Relaxed structures: Im-3m Cr(110) on F-43m CdS(110)

2 cells of Cr(110) on 1 of CdS(110), with [1-10] along [1-10]; the film is strained by −0.7% and −0.7% in the plane and +0.7% along its normal. The learned potential PET-MAD placed the film on the substrate, for up to three pairs of terminations. DFT then relaxed up to 6 Å on each side of the interface, with the rest of the substrate held and the rest of the film rigid, and the same atoms of each slab alone.

The strained slab of Im-3m Cr(110) alone (Cr24), relaxed in r2SCAN+rVV10:
24
Lattice="4.1451 0 0 0 5.862 0 0 0 24" pbc="T T F"
Cr 1.194 0.914 6.745
Cr 3.267 2.38 6.745
Cr 1.194 3.845 6.745
Cr 3.267 5.311 6.745
Cr 3.267 0.914 8.847
Cr 1.194 2.38 8.847
Cr 3.267 3.845 8.847
Cr 1.194 5.311 8.847
Cr 1.194 0.914 10.949
Cr 3.267 2.38 10.949
Cr 1.194 3.845 10.949
Cr 3.267 5.311 10.949
Cr 3.267 0.914 13.051
Cr 1.194 2.38 13.051
Cr 3.267 3.845 13.051
Cr 1.194 5.311 13.051
Cr 1.194 0.914 15.153
Cr 3.267 2.38 15.153
Cr 1.194 3.845 15.153
Cr 3.267 5.311 15.153
Cr 3.267 0.914 17.255
Cr 1.194 2.38 17.255
Cr 3.267 3.845 17.255
Cr 1.194 5.311 17.255
